Relaxed structures from a DFT study of interstitial H at the coincidence interface of Al3Sc(111) with Ti-terminated TiN(111)

They can include metastable forms and reference structures, such as a clean host or a free molecule. Learned potentials proposed many of the starting structures, and made any amorphous part.

A periodic cell (Al54HN36Sc18Ti48), relaxed in r2SCAN with the first 36 atoms held:
157
Lattice="8.6688 5.0049 0 -8.6688 5.0049 0 0 0 23.9776" pbc="T T T"
N -1.446 0.846 19.349
N 1.444 0.838 19.344
N -2.883 3.336 19.349
N -0.008 3.336 19.349
N 2.896 3.336 19.349
N 5.771 3.336 19.349
N -1.446 5.843 19.344
N 4.334 5.843 19.344
N -4.335 5.851 19.349
N 1.444 5.851 19.349
N 0.007 8.341 19.349
N 2.882 8.341 19.349
Ti 0.006 0.008 20.512
Ti 1.444 2.498 20.512
Ti -5.787 5.013 20.512
Ti -2.884 5.012 20.512
Ti -0.008 5.012 20.512
Ti 2.896 5.012 20.512
Ti 5.772 5.012 20.512
Ti -1.446 7.503 20.512
Ti 4.334 7.503 20.512
Ti -1.446 2.506 20.576
Ti 4.334 2.506 20.576
Ti 1.444 7.511 20.576
Al 0.046 1.645 22.808
Al 2.842 1.645 22.808
Al -7.225 4.228 22.808
Al -1.446 4.228 22.808
Al 4.334 4.228 22.808
Al -2.844 6.65 22.808
Al -0.047 6.65 22.808
Al 5.732 6.65 22.808
Al 2.936 6.65 22.808
Sc -4.335 4.174 23
Sc 1.444 4.174 23
Sc 7.223 4.174 23
Al 0.018 0.015 1.293
Sc -1.445 2.506 1.28
Al 1.444 2.482 1.293
Sc 4.335 2.506 1.28
Al -5.797 5.019 1.294
Al -2.871 5.02 1.294
Al -0.018 5.019 1.295
Al 2.908 5.02 1.294
Al 5.761 5.019 1.295
Al -1.445 7.487 1.293
Sc 1.445 7.51 1.28
Al 4.334 7.487 1.294
Sc 1.444 0.838 3.642
Sc -1.446 5.843 3.646
Sc 4.333 5.843 3.646
Al -1.446 0.844 3.663
Al -2.885 3.338 3.664
Al -0.006 3.339 3.663
Al 2.893 3.339 3.663
Al 5.772 3.338 3.664
Al -4.335 5.849 3.663
Al 1.444 5.85 3.664
Al 0.003 8.343 3.663
Al 2.884 8.343 3.664
Al -2.887 1.675 6.022
Al -0.01 1.679 6.015
Al 2.896 1.678 6.014
Sc -4.333 4.175 6.035
Al -1.446 4.172 6.023
Sc 1.443 4.181 6.035
Al 4.332 4.172 6.023
Sc 7.218 4.175 6.035
Al -2.896 6.681 6.023
Al 0.002 6.682 6.022
Al 2.884 6.682 6.023
Al 1.443 9.172 6.015
Al -4.334 2.53 8.394
Sc -1.444 2.507 8.413
Al 1.442 2.546 8.364
Sc 4.328 2.507 8.413
Al -5.753 4.995 8.362
Al -2.907 4.999 8.393
Al 0.014 5.005 8.393
Al 2.87 5.004 8.393
Al 5.791 5 8.392
Al 8.637 4.994 8.363
Al -1.45 7.535 8.394
Sc 1.442 7.519 8.413
Sc 1.442 0.841 10.568
Sc -1.447 5.846 10.673
Sc 4.332 5.846 10.673
Al -5.733 3.373 10.867
Al -2.938 3.37 10.868
Al 0.047 3.37 10.867
Al 2.838 3.369 10.866
Al 5.823 3.37 10.869
Al -4.339 5.79 10.866
Al 1.442 5.793 10.868
Al 7.223 5.79 10.866
Al -0.05 8.377 10.866
H 1.444 0.839 12.427
Ti -1.453 2.512 13.108
Ti 4.34 2.512 13.108
Ti 1.443 7.505 13.108
Ti -4.338 2.518 13.167
Ti 1.444 2.53 13.172
Ti -5.761 4.999 13.173
Ti -2.901 5.008 13.167
Ti 0.006 5.002 13.168
Ti 2.881 5.003 13.167
Ti 5.788 5.008 13.168
Ti 8.648 4.999 13.172
Ti -1.443 7.523 13.167
N -2.885 1.676 14.331
N -0.009 1.678 14.333
N 2.897 1.678 14.333
N -4.323 4.168 14.345
N -1.446 4.169 14.331
N 1.444 4.189 14.345
N 4.333 4.169 14.331
N 7.211 4.169 14.345
N -2.897 6.681 14.332
N 0.005 6.682 14.331
N 2.882 6.682 14.332
N 1.444 9.171 14.332
Ti -1.446 0.836 15.564
Ti 1.444 0.838 15.57
Ti -5.778 3.342 15.565
Ti -2.892 3.341 15.564
Ti 0.001 3.342 15.565
Ti 2.887 3.342 15.565
Ti 5.78 3.341 15.564
Ti -4.335 5.841 15.564
Ti -1.445 5.843 15.56
Ti 1.444 5.842 15.563
Ti 4.334 5.843 15.56
Ti -0.003 8.346 15.566
N -0.001 0.004 16.841
N -4.335 2.507 16.841
N -1.446 2.507 16.841
N 1.444 2.507 16.841
N 4.333 2.507 16.84
N -5.78 5.009 16.841
N -2.891 5.009 16.841
N -0.001 5.009 16.841
N 2.889 5.009 16.841
N 5.778 5.009 16.841
N -1.445 7.512 16.841
N 1.444 7.512 16.841
Ti -2.893 1.672 18.118
Ti 0.001 1.672 18.118
Ti 2.887 1.672 18.118
Ti -7.225 4.177 18.119
Ti -4.336 4.176 18.12
Ti -1.447 4.178 18.118
Ti 1.444 4.175 18.12
Ti 4.333 4.177 18.118
Ti 7.223 4.176 18.12
Ti -2.888 6.677 18.117
Ti -0.003 6.676 18.118
Ti 2.891 6.676 18.117

A periodic cell (Al54HN36Sc18Ti48), relaxed in r2SCAN with the first 36 atoms held:
157
Lattice="8.6688 5.0049 0 -8.6688 5.0049 0 0 0 23.9776" pbc="T T T"
N -1.446 0.846 19.349
N 1.444 0.838 19.344
N -2.883 3.336 19.349
N -0.008 3.336 19.349
N 2.896 3.336 19.349
N 5.771 3.336 19.349
N -1.446 5.843 19.344
N 4.334 5.843 19.344
N -4.335 5.851 19.349
N 1.444 5.851 19.349
N 0.007 8.341 19.349
N 2.882 8.341 19.349
Ti 0.006 0.008 20.512
Ti 1.444 2.498 20.512
Ti -5.787 5.013 20.512
Ti -2.884 5.012 20.512
Ti -0.008 5.012 20.512
Ti 2.896 5.012 20.512
Ti 5.772 5.012 20.512
Ti -1.446 7.503 20.512
Ti 4.334 7.503 20.512
Ti -1.446 2.506 20.576
Ti 4.334 2.506 20.576
Ti 1.444 7.511 20.576
Al 0.046 1.645 22.808
Al 2.842 1.645 22.808
Al -7.225 4.228 22.808
Al -1.446 4.228 22.808
Al 4.334 4.228 22.808
Al -2.844 6.65 22.808
Al -0.047 6.65 22.808
Al 5.732 6.65 22.808
Al 2.936 6.65 22.808
Sc -4.335 4.174 23
Sc 1.444 4.174 23
Sc 7.223 4.174 23
Al 0.017 0.015 1.296
Sc -1.445 2.505 1.282
Al 1.444 2.482 1.295
Sc 4.334 2.505 1.283
Al -5.798 5.019 1.297
Al -2.873 5.02 1.296
Al -0.018 5.019 1.297
Al 2.907 5.02 1.296
Al 5.76 5.019 1.296
Al -1.446 7.487 1.295
Sc 1.444 7.51 1.282
Al 4.333 7.487 1.296
Sc 1.443 0.838 3.648
Sc -1.448 5.843 3.649
Sc 4.332 5.842 3.649
Al -1.448 0.844 3.667
Al -2.888 3.337 3.668
Al -0.007 3.339 3.667
Al 2.891 3.338 3.668
Al 5.771 3.338 3.669
Al -4.337 5.848 3.668
Al 1.442 5.848 3.667
Al 0.002 8.343 3.667
Al 2.883 8.343 3.667
Al -2.889 1.674 6.024
Al -0.01 1.676 6.022
Al 2.89 1.676 6.027
Sc -4.337 4.175 6.043
Al -1.448 4.169 6.024
Sc 1.44 4.178 6.043
Al 4.33 4.17 6.03
Sc 7.219 4.175 6.041
Al -2.899 6.68 6.03
Al -0.001 6.681 6.025
Al 2.881 6.682 6.024
Al 1.441 9.175 6.023
Al -4.336 2.533 8.395
Sc -1.447 2.505 8.413
Al 1.436 2.535 8.386
Sc 4.32 2.503 8.428
Al -5.765 4.994 8.384
Al -2.903 4.997 8.392
Al 0.016 5.002 8.394
Al 2.87 5.008 8.392
Al 5.79 4.997 8.395
Al 8.639 4.995 8.382
Al -1.453 7.537 8.397
Sc 1.438 7.518 8.414
Sc 1.438 0.838 10.636
Sc -1.434 5.845 10.671
Sc 4.338 5.858 10.671
Al 2.829 3.431 10.833
Al -4.289 5.751 10.833
Al -5.737 3.37 10.868
Al -2.925 3.361 10.868
Al 0.043 3.369 10.868
Al 5.82 3.368 10.876
Al 1.441 5.808 10.868
Al 7.226 5.789 10.87
Al -0.049 8.38 10.87
H 2.621 1.517 12.034
Ti -1.446 2.508 13.106
Ti 4.334 2.508 13.103
Ti 1.443 7.513 13.106
Ti -4.339 2.519 13.169
Ti 1.453 2.509 13.159
Ti -5.774 5.017 13.16
Ti -2.904 5.012 13.163
Ti 0.007 5.001 13.169
Ti 2.883 4.998 13.163
Ti 5.783 5.004 13.166
Ti 8.657 5.004 13.176
Ti -1.448 7.52 13.166
N -2.884 1.678 14.328
N -0.008 1.676 14.329
N -4.33 4.175 14.338
N -1.446 4.167 14.328
N 1.446 4.179 14.338
N 4.332 4.167 14.331
N 7.221 4.174 14.334
N -2.899 6.682 14.332
N 0.006 6.681 14.328
N 2.881 6.683 14.329
N 1.443 9.173 14.329
N 2.9 1.68 14.368
Ti -1.447 0.836 15.563
Ti 1.44 0.835 15.561
Ti -5.779 3.344 15.561
Ti -2.889 3.339 15.563
Ti 0.002 3.34 15.561
Ti 2.885 3.347 15.57
Ti 5.781 3.342 15.563
Ti -4.331 5.837 15.569
Ti -1.444 5.843 15.557
Ti 1.444 5.845 15.562
Ti 4.335 5.843 15.557
Ti -0.004 8.345 15.564
N -0.001 0.004 16.84
N -4.336 2.507 16.839
N -1.446 2.507 16.839
N 1.443 2.507 16.841
N 4.334 2.507 16.841
N -5.78 5.009 16.841
N -2.889 5.009 16.84
N 0 5.009 16.839
N 2.889 5.01 16.84
N 5.778 5.009 16.84
N -1.445 7.512 16.84
N 1.444 7.512 16.84
Ti -2.893 1.672 18.117
Ti 0 1.672 18.117
Ti 2.886 1.671 18.117
Ti -7.225 4.176 18.118
Ti -4.335 4.175 18.122
Ti -1.447 4.178 18.117
Ti 1.443 4.176 18.122
Ti 4.334 4.178 18.118
Ti 7.223 4.176 18.121
Ti -2.888 6.677 18.117
Ti -0.003 6.676 18.117
Ti 2.891 6.676 18.116

A periodic cell (Al54HN36Sc18Ti48), relaxed in r2SCAN with the first 36 atoms held:
157
Lattice="8.6688 5.0049 0 -8.6688 5.0049 0 0 0 23.9776" pbc="T T T"
N -1.446 0.846 19.349
N 1.444 0.838 19.344
N -2.883 3.336 19.349
N -0.008 3.336 19.349
N 2.896 3.336 19.349
N 5.771 3.336 19.349
N -1.446 5.843 19.344
N 4.334 5.843 19.344
N -4.335 5.851 19.349
N 1.444 5.851 19.349
N 0.007 8.341 19.349
N 2.882 8.341 19.349
Ti 0.006 0.008 20.512
Ti 1.444 2.498 20.512
Ti -5.787 5.013 20.512
Ti -2.884 5.012 20.512
Ti -0.008 5.012 20.512
Ti 2.896 5.012 20.512
Ti 5.772 5.012 20.512
Ti -1.446 7.503 20.512
Ti 4.334 7.503 20.512
Ti -1.446 2.506 20.576
Ti 4.334 2.506 20.576
Ti 1.444 7.511 20.576
Al 0.046 1.645 22.808
Al 2.842 1.645 22.808
Al -7.225 4.228 22.808
Al -1.446 4.228 22.808
Al 4.334 4.228 22.808
Al -2.844 6.65 22.808
Al -0.047 6.65 22.808
Al 5.732 6.65 22.808
Al 2.936 6.65 22.808
Sc -4.335 4.174 23
Sc 1.444 4.174 23
Sc 7.223 4.174 23
Al 0.018 0.014 1.293
Sc -1.444 2.505 1.28
Al 1.445 2.481 1.292
Sc 4.336 2.505 1.279
Al -5.797 5.019 1.294
Al -2.871 5.019 1.294
Al -0.018 5.019 1.294
Al 2.909 5.02 1.293
Al 5.762 5.019 1.294
Al -1.444 7.487 1.294
Sc 1.446 7.51 1.28
Al 4.335 7.487 1.293
Sc 1.444 0.837 3.643
Sc -1.444 5.842 3.645
Sc 4.335 5.843 3.643
Al -1.446 0.842 3.663
Al -5.783 3.34 3.663
Al -2.885 3.338 3.665
Al -0.005 3.337 3.663
Al 2.894 3.338 3.66
Al 5.776 3.338 3.662
Al -4.334 5.847 3.662
Al 1.445 5.849 3.662
Al 0.005 8.342 3.665
Al -2.886 1.676 6.022
Al -0.01 1.674 6.016
Al 2.893 1.674 6.012
Al -7.225 4.171 6.022
Sc -4.334 4.178 6.039
Al -1.445 4.171 6.023
Sc 1.444 4.176 6.03
Al 4.335 4.172 6.013
Sc 7.222 4.174 6.039
Al -2.892 6.68 6.016
Al 0.004 6.68 6.022
Al 2.884 6.686 6.016
Al -4.334 2.537 8.39
Sc -1.446 2.508 8.413
Al 1.436 2.511 8.356
Sc 4.337 2.506 8.388
Al -5.762 4.998 8.39
Al -2.905 5.001 8.392
Al 0.023 4.996 8.396
Al 2.884 5.017 8.355
Al 5.798 5 8.39
Al 8.646 4.996 8.389
Al -1.445 7.533 8.393
Sc 1.444 7.513 8.413
Sc 1.431 0.836 10.657
Al 2.834 3.374 10.7
Sc -1.448 5.846 10.671
Sc 4.33 5.858 10.657
Al -5.736 3.375 10.868
Al -2.943 3.373 10.868
Al 0.045 3.371 10.866
Al 5.815 3.373 10.867
Al -4.343 5.799 10.866
Al 1.442 5.791 10.865
Al 7.217 5.791 10.867
Al -0.053 8.377 10.868
H 2.874 3.351 12.443
Ti -1.445 2.509 13.102
Ti -4.32 7.504 13.119
Ti 1.443 7.511 13.102
Ti -0.009 0.004 13.167
Ti -4.339 2.515 13.167
Ti 1.434 2.506 13.168
Ti -5.776 5.01 13.167
Ti -2.898 5.01 13.166
Ti 0.006 5.006 13.17
Ti 2.884 5.02 13.168
Ti 5.781 5.006 13.167
Ti -1.449 7.52 13.166
N -2.885 1.679 14.329
N -0.017 1.673 14.338
N 2.895 1.677 14.339
N -4.335 4.177 14.334
N -1.446 4.166 14.329
N 1.444 4.175 14.343
N 4.333 4.168 14.339
N 7.222 4.174 14.334
N -2.891 6.678 14.338
N 0.007 6.683 14.33
N 2.881 6.692 14.338
N 1.442 9.173 14.329
Ti -1.446 0.836 15.561
Ti 1.444 0.836 15.561
Ti -5.778 3.343 15.562
Ti -2.893 3.342 15.562
Ti -0.003 3.341 15.565
Ti 2.886 3.342 15.578
Ti 5.785 3.344 15.569
Ti -4.334 5.837 15.569
Ti -1.447 5.843 15.558
Ti 1.443 5.845 15.564
Ti 4.335 5.845 15.561
Ti -0.004 8.347 15.563
N -0.002 0.004 16.84
N -4.336 2.508 16.84
N -1.447 2.507 16.84
N 1.442 2.506 16.842
N 4.335 2.506 16.843
N -5.781 5.01 16.841
N -2.89 5.008 16.842
N 0 5.009 16.839
N 2.889 5.011 16.842
N 5.777 5.01 16.841
N -1.445 7.512 16.842
N 1.443 7.512 16.84
Ti -2.893 1.671 18.117
Ti 0.001 1.672 18.116
Ti 2.886 1.672 18.119
Ti -7.225 4.177 18.117
Ti -4.336 4.176 18.121
Ti -1.446 4.178 18.118
Ti 1.444 4.175 18.121
Ti 4.332 4.177 18.119
Ti 7.223 4.175 18.122
Ti -2.889 6.677 18.116
Ti -0.004 6.676 18.118
Ti 2.89 6.676 18.116

A periodic cell (Al54HN36Sc18Ti48), relaxed in r2SCAN with the first 36 atoms held:
157
Lattice="8.6688 5.0049 0 -8.6688 5.0049 0 0 0 23.9776" pbc="T T T"
N -1.446 0.846 19.349
N 1.444 0.838 19.344
N -2.883 3.336 19.349
N -0.008 3.336 19.349
N 2.896 3.336 19.349
N 5.771 3.336 19.349
N -1.446 5.843 19.344
N 4.334 5.843 19.344
N -4.335 5.851 19.349
N 1.444 5.851 19.349
N 0.007 8.341 19.349
N 2.882 8.341 19.349
Ti 0.006 0.008 20.512
Ti 1.444 2.498 20.512
Ti -5.787 5.013 20.512
Ti -2.884 5.012 20.512
Ti -0.008 5.012 20.512
Ti 2.896 5.012 20.512
Ti 5.772 5.012 20.512
Ti -1.446 7.503 20.512
Ti 4.334 7.503 20.512
Ti -1.446 2.506 20.576
Ti 4.334 2.506 20.576
Ti 1.444 7.511 20.576
Al 0.046 1.645 22.808
Al 2.842 1.645 22.808
Al -7.225 4.228 22.808
Al -1.446 4.228 22.808
Al 4.334 4.228 22.808
Al -2.844 6.65 22.808
Al -0.047 6.65 22.808
Al 5.732 6.65 22.808
Al 2.936 6.65 22.808
Sc -4.335 4.174 23
Sc 1.444 4.174 23
Sc 7.223 4.174 23
Al 0.018 0.015 1.295
Sc -1.444 2.506 1.282
Al 1.445 2.482 1.294
Sc 4.335 2.506 1.283
Al -5.797 5.02 1.295
Al -2.872 5.02 1.295
Al -0.018 5.02 1.296
Al 2.908 5.021 1.295
Al 5.761 5.019 1.297
Al -1.445 7.488 1.296
Sc 1.445 7.511 1.282
Al 4.334 7.487 1.295
Sc 1.444 0.839 3.646
Sc -1.446 5.843 3.648
Sc 4.333 5.844 3.648
Al -1.446 0.844 3.666
Al -5.785 3.339 3.666
Al -2.886 3.338 3.667
Al -0.006 3.339 3.666
Al 2.892 3.339 3.666
Al 5.773 3.339 3.668
Al -4.336 5.849 3.666
Al 1.443 5.85 3.666
Al 0.003 8.344 3.666
Al -2.887 1.676 6.025
Al -0.006 1.678 6.021
Al 2.894 1.678 6.024
Al -7.225 4.172 6.021
Sc -4.334 4.175 6.038
Al -1.447 4.17 6.024
Sc 1.441 4.181 6.038
Al 4.331 4.172 6.025
Sc 7.219 4.175 6.041
Al -2.897 6.68 6.025
Al 0.002 6.682 6.025
Al 2.882 6.683 6.024
Al -4.338 2.53 8.394
Sc -1.442 2.506 8.419
Al 1.448 2.54 8.381
Sc 4.337 2.513 8.416
Al -5.755 5.003 8.38
Al -2.912 4.999 8.39
Al 0.012 5.002 8.393
Al 2.867 5 8.39
Al 5.789 5 8.391
Al 8.655 5.004 8.361
Al -1.451 7.534 8.393
Sc 1.441 7.522 8.418
Sc 1.45 0.846 10.636
Sc -1.466 5.826 10.671
Sc 4.306 5.839 10.67
Al -5.739 3.369 10.875
Al -2.959 3.38 10.872
Al 0.042 3.367 10.875
Al 2.839 3.362 10.868
Al 5.835 3.377 10.875
Al -4.345 5.794 10.867
Al 1.441 5.769 10.872
Al 7.121 5.896 10.856
Al -0.009 8.236 10.857
H 8.595 4.969 11.341
Ti -1.45 2.515 13.119
Ti 4.335 2.508 13.104
Ti 8.657 5.004 13.147
Ti 1.448 7.505 13.12
Ti -4.336 2.512 13.168
Ti 1.441 2.512 13.167
Ti -5.778 5.005 13.168
Ti -2.9 5.008 13.168
Ti 0.002 5.007 13.168
Ti 2.882 5.003 13.168
Ti 5.792 5.008 13.166
Ti -1.44 7.525 13.165
N -2.884 1.677 14.334
N -0.008 1.674 14.336
N 2.895 1.677 14.327
N -4.337 4.174 14.335
N -1.448 4.171 14.335
N 1.442 4.174 14.336
N 4.335 4.167 14.328
N 7.226 4.177 14.345
N -2.898 6.683 14.329
N 0.006 6.682 14.334
N 2.884 6.678 14.336
N 1.441 9.174 14.335
Ti -1.444 0.837 15.563
Ti 1.444 0.837 15.556
Ti -5.775 3.34 15.566
Ti -2.894 3.343 15.566
Ti 0.002 3.345 15.566
Ti 2.886 3.34 15.563
Ti 5.776 3.339 15.563
Ti -4.336 5.841 15.561
Ti -1.446 5.843 15.56
Ti 1.444 5.839 15.565
Ti 4.334 5.842 15.56
Ti -0.001 8.346 15.564
N 0 0.004 16.841
N -4.336 2.506 16.841
N -1.446 2.507 16.841
N 1.443 2.506 16.839
N 4.334 2.507 16.839
N -5.781 5.009 16.839
N -2.892 5.01 16.841
N -0.001 5.009 16.841
N 2.889 5.008 16.841
N 5.779 5.008 16.84
N -1.446 7.512 16.84
N 1.444 7.511 16.841
Ti -2.894 1.672 18.118
Ti 0.001 1.671 18.116
Ti 2.887 1.672 18.117
Ti -7.226 4.177 18.117
Ti -4.336 4.176 18.122
Ti -1.446 4.177 18.118
Ti 1.444 4.175 18.122
Ti 4.333 4.177 18.118
Ti 7.223 4.176 18.12
Ti -2.889 6.677 18.117
Ti -0.003 6.676 18.118
Ti 2.891 6.677 18.117

A periodic cell (Al54HN36Sc18Ti48), relaxed in r2SCAN with the first 36 atoms held:
157
Lattice="8.6688 5.0049 0 -8.6688 5.0049 0 0 0 23.9776" pbc="T T T"
N -1.446 0.846 19.349
N 1.444 0.838 19.344
N -2.883 3.336 19.349
N -0.008 3.336 19.349
N 2.896 3.336 19.349
N 5.771 3.336 19.349
N -1.446 5.843 19.344
N 4.334 5.843 19.344
N -4.335 5.851 19.349
N 1.444 5.851 19.349
N 0.007 8.341 19.349
N 2.882 8.341 19.349
Ti 0.006 0.008 20.512
Ti 1.444 2.498 20.512
Ti -5.787 5.013 20.512
Ti -2.884 5.012 20.512
Ti -0.008 5.012 20.512
Ti 2.896 5.012 20.512
Ti 5.772 5.012 20.512
Ti -1.446 7.503 20.512
Ti 4.334 7.503 20.512
Ti -1.446 2.506 20.576
Ti 4.334 2.506 20.576
Ti 1.444 7.511 20.576
Al 0.046 1.645 22.808
Al 2.842 1.645 22.808
Al -7.225 4.228 22.808
Al -1.446 4.228 22.808
Al 4.334 4.228 22.808
Al -2.844 6.65 22.808
Al -0.047 6.65 22.808
Al 5.732 6.65 22.808
Al 2.936 6.65 22.808
Sc -4.335 4.174 23
Sc 1.444 4.174 23
Sc 7.223 4.174 23
Al 0.018 0.015 1.294
Sc -1.444 2.506 1.28
Al 1.444 2.482 1.294
Sc 4.334 2.506 1.28
Al -5.797 5.019 1.295
Al -2.872 5.02 1.295
Al -0.018 5.019 1.295
Al 2.908 5.02 1.294
Al 5.762 5.019 1.295
Al -1.445 7.488 1.294
Sc 1.445 7.51 1.28
Al 4.334 7.488 1.294
Sc 1.444 0.838 3.645
Sc -1.446 5.843 3.645
Sc 4.334 5.844 3.645
Al -1.446 0.843 3.664
Al -5.784 3.34 3.665
Al -2.887 3.339 3.664
Al -0.005 3.339 3.665
Al 2.893 3.339 3.665
Al 5.774 3.339 3.665
Al -4.336 5.848 3.664
Al 1.444 5.848 3.664
Al 0.003 8.344 3.664
Al -2.888 1.676 6.02
Al -0.007 1.676 6.02
Al 2.893 1.676 6.019
Al -7.226 4.174 6.021
Sc -4.337 4.177 6.042
Al -1.447 4.172 6.02
Sc 1.443 4.177 6.039
Al 4.333 4.172 6.02
Sc 7.222 4.177 6.042
Al -2.895 6.681 6.02
Al 0.002 6.682 6.02
Al 2.884 6.682 6.02
Al -4.34 2.532 8.394
Sc -1.456 2.505 8.398
Al 1.442 2.529 8.386
Sc 4.339 2.505 8.398
Al -5.764 5.004 8.393
Al -2.908 4.999 8.393
Al 0.012 5.003 8.385
Al 2.872 5.002 8.385
Al 5.792 4.999 8.393
Al 8.648 5.003 8.394
Al -1.445 7.537 8.394
Sc 1.442 7.524 8.398
Sc 1.442 0.85 10.669
Sc -1.439 5.841 10.669
Sc 4.324 5.842 10.669
Al 0.001 3.345 10.823
Al 2.884 3.345 10.822
Al 1.442 5.842 10.822
Al -5.737 3.376 10.868
Al -2.942 3.365 10.866
Al 5.827 3.365 10.868
Al -4.331 5.792 10.867
Al 7.215 5.792 10.867
Al -0.046 8.381 10.866
H 1.443 4.177 12.147
Ti -1.443 2.51 13.107
Ti 4.33 2.51 13.107
Ti 1.443 7.509 13.107
Ti -0.005 0.009 13.168
Ti -4.341 2.509 13.169
Ti 1.444 2.542 13.153
Ti -5.776 5.014 13.169
Ti -2.89 5.005 13.168
Ti 0.028 4.993 13.154
Ti 2.859 4.993 13.153
Ti 5.777 5.004 13.169
Ti -1.44 7.514 13.169
N -2.885 1.676 14.328
N -0.008 1.68 14.329
N 2.895 1.68 14.329
N -4.335 4.175 14.326
N -1.443 4.167 14.329
N 4.33 4.167 14.329
N 7.223 4.175 14.327
N -2.896 6.681 14.329
N 0.008 6.681 14.329
N 2.879 6.68 14.329
N 1.444 9.174 14.328
N 1.444 4.176 14.421
Ti 1.444 0.842 15.558
Ti -5.775 3.347 15.561
Ti -2.898 3.341 15.562
Ti -0.013 3.333 15.572
Ti 2.901 3.333 15.573
Ti 5.786 3.342 15.561
Ti -4.332 5.836 15.561
Ti -1.442 5.84 15.558
Ti 4.33 5.84 15.558
Ti 7.221 5.836 15.56
Ti 1.445 5.858 15.572
Ti -0.005 8.351 15.561
N -0.001 0.005 16.839
N -4.336 2.507 16.839
N -1.448 2.505 16.841
N 1.444 2.506 16.842
N 4.336 2.505 16.841
N -5.78 5.01 16.839
N -2.89 5.008 16.839
N -0.002 5.01 16.842
N 2.89 5.01 16.842
N 5.778 5.008 16.839
N -1.445 7.512 16.839
N 1.444 7.514 16.842
Ti -2.892 1.672 18.115
Ti 0.001 1.67 18.119
Ti 2.886 1.67 18.12
Ti -7.225 4.176 18.115
Ti -4.336 4.176 18.121
Ti -1.448 4.179 18.12
Ti 1.444 4.176 18.118
Ti 4.334 4.179 18.12
Ti 7.223 4.176 18.121
Ti -2.89 6.678 18.114
Ti -0.005 6.677 18.12
Ti 2.893 6.678 18.119
